Relaxed structures: P63/mmc Tb(0001) on C2/m TaTe2(20-1)

6 cells of Tb(0001) on 2 of TaTe2(20-1), with [1-210] along [010]; the film is strained by +2.4% and +1.0% in the plane and −1.2% along its normal. The learned potential PET-MAD placed the film on the substrate, for up to three pairs of terminations. DFT then relaxed up to 6 Å on each side of the interface, with the rest of the substrate held and the rest of the film rigid, and the same atoms of each slab alone.

The interface (Ta12Tb30Te24), relaxed in r2SCAN+rVV10:
66
Lattice="-7.3418 0 0 1.8355 -9.6761 0 0 0 38.4" pbc="T T F"
Te -3.679 -4.197 7.199
Te -0.008 -4.197 7.199
Te -5.514 -1.117 7.158
Te -1.843 -1.117 7.158
Te -5.516 -7.528 7.658
Te -1.846 -7.528 7.658
Ta -5.516 -3.215 9.125
Ta -1.845 -3.215 9.125
Ta -3.675 -0.436 9.072
Ta -0.004 -0.436 9.072
Ta -3.679 -5.979 9.187
Ta -0.008 -5.979 9.187
Te -3.682 -8.559 10.566
Te -0.011 -8.559 10.566
Te -3.677 -2.242 11.042
Te -0.006 -2.242 11.042
Te -5.513 -5.295 11.1
Te -1.842 -5.295 11.1
Te -1.896 -7.541 13.932
Te -5.559 -1.045 13.947
Te -0.044 -4.29 14.02
Te -5.633 -7.475 14.495
Te -3.786 -4.24 14.533
Te -1.952 -1.023 14.514
Ta -2.276 -9.438 15.931
Ta -0.47 -6.252 15.928
Ta -5.93 -2.945 15.934
Ta -3.413 -6.63 16.027
Ta -7.08 -0.145 16.031
Ta -1.586 -3.381 16.054
Te -0.084 -8.564 17.634
Te -5.598 -5.331 17.622
Te -3.751 -2.095 17.647
Te -3.806 -8.52 18.032
Te -1.979 -5.303 18.025
Te -0.129 -2.058 18.029
Tb -0.035 -6.451 20.037
Tb -5.538 -3.232 20.038
Tb -3.703 0.001 20.051
Tb 1.685 -9.6 20.211
Tb -3.829 -6.374 20.199
Tb -1.982 -3.153 20.192
Tb -5.605 -7.483 22.941
Tb -1.91 -7.506 22.884
Tb -3.764 -4.258 22.939
Tb -0.071 -4.284 22.882
Tb -5.579 -1.06 22.885
Tb -1.931 -1.036 22.942
Tb -1.918 -9.656 25.666
Tb 1.753 -9.656 25.666
Tb -3.753 -6.43 25.666
Tb -0.082 -6.43 25.666
Tb -5.589 -3.205 25.666
Tb -1.918 -3.205 25.666
Tb -5.59 -7.516 28.492
Tb -1.919 -7.516 28.492
Tb -3.754 -4.291 28.492
Tb -0.083 -4.291 28.492
Tb -5.59 -1.066 28.492
Tb -1.919 -1.066 28.492
Tb -1.918 -9.641 31.194
Tb 1.753 -9.641 31.194
Tb -3.753 -6.416 31.194
Tb -0.082 -6.416 31.194
Tb -5.589 -3.191 31.194
Tb -1.918 -3.191 31.194

The strained slab of P63/mmc Tb(0001) alone (Tb30), relaxed in r2SCAN+rVV10:
30
Lattice="-7.3418 0 0 1.8355 -9.6761 0 0 0 25.6" pbc="T T F"
Tb -1.924 -9.624 7.268
Tb 1.744 -9.621 7.274
Tb -3.762 -6.396 7.274
Tb -0.087 -6.399 7.268
Tb -5.595 -3.173 7.268
Tb -1.928 -3.17 7.274
Tb -5.597 -7.479 9.979
Tb -1.923 -7.48 9.977
Tb -3.762 -4.253 9.979
Tb -0.089 -4.255 9.976
Tb -5.595 -1.029 9.977
Tb -1.926 -1.028 9.978
Tb -1.92 -9.611 12.805
Tb 1.751 -9.611 12.805
Tb -3.756 -6.386 12.805
Tb -0.085 -6.386 12.805
Tb -5.591 -3.161 12.805
Tb -1.92 -3.161 12.805
Tb -5.592 -7.472 15.631
Tb -1.921 -7.472 15.631
Tb -3.757 -4.247 15.631
Tb -0.086 -4.247 15.631
Tb -5.592 -1.021 15.631
Tb -1.921 -1.021 15.631
Tb -1.92 -9.597 18.332
Tb 1.751 -9.597 18.332
Tb -3.756 -6.372 18.332
Tb -0.085 -6.372 18.332
Tb -5.591 -3.146 18.332
Tb -1.92 -3.146 18.332
